Relaxed structures from a DFT study of the recoil ejection of N from the surface of bare cubic TaN(100)

They can include metastable forms, forms that only their symmetry keeps from distorting, and reference structures, such as a clean host or a free molecule. Many lattices were held, and may come from another functional. Learned potentials proposed many of the starting structures, and made any amorphous part.

A slab (32 N and 32 Ta atoms, net moment 3.1 μB), relaxed in r2SCAN with the first 32 atoms held:
64
Lattice="8.7743 0 0 0 8.7743 0 0 0 20.8" pbc="T T F"
N 0 0 2
Ta 2.194 0 2
N 4.387 0 2
Ta 6.581 0 2
Ta 0 2.194 2
N 2.194 2.194 2
Ta 4.387 2.194 2
N 6.581 2.194 2
N 0 4.387 2
Ta 2.194 4.387 2
N 4.387 4.387 2
Ta 6.581 4.387 2
Ta 0 6.581 2
N 2.194 6.581 2
Ta 4.387 6.581 2
N 6.581 6.581 2
Ta 0 0 4.194
N 2.194 0 4.194
Ta 4.387 0 4.194
N 6.581 0 4.194
N 0 2.194 4.194
Ta 2.194 2.194 4.194
N 4.387 2.194 4.194
Ta 6.581 2.194 4.194
Ta 0 4.387 4.194
N 2.194 4.387 4.194
Ta 4.387 4.387 4.194
N 6.581 4.387 4.194
N 0 6.581 4.194
Ta 2.194 6.581 4.194
N 4.387 6.581 4.194
Ta 6.581 6.581 4.194
N 4.256 0.132 6.402
N 8.643 0.131 6.402
N 2.325 2.062 6.402
N 6.712 2.062 6.402
N 4.256 4.519 6.402
N 8.643 4.519 6.402
N 2.325 6.449 6.402
N 6.712 6.449 6.402
Ta 0.119 2.312 6.485
Ta 4.506 2.312 6.483
Ta 2.075 4.268 6.483
Ta 6.462 4.268 6.485
Ta 0.119 6.699 6.483
Ta 4.506 6.699 6.485
Ta 2.075 8.655 6.486
Ta 6.462 8.655 6.483
Ta 2.168 2.216 8.467
Ta 6.558 2.219 8.467
Ta 0.024 4.362 8.467
Ta 4.413 4.364 8.468
Ta 2.171 6.607 8.467
Ta 6.555 6.604 8.467
Ta 4.411 8.75 8.467
Ta 0.026 8.752 8.467
N 2.203 0.009 8.82
N 6.589 0.008 8.814
N 4.379 2.186 8.814
N 8.765 2.185 8.82
N 2.202 4.395 8.813
N 6.591 4.397 8.82
N 4.378 6.572 8.819
N 8.766 6.573 8.814
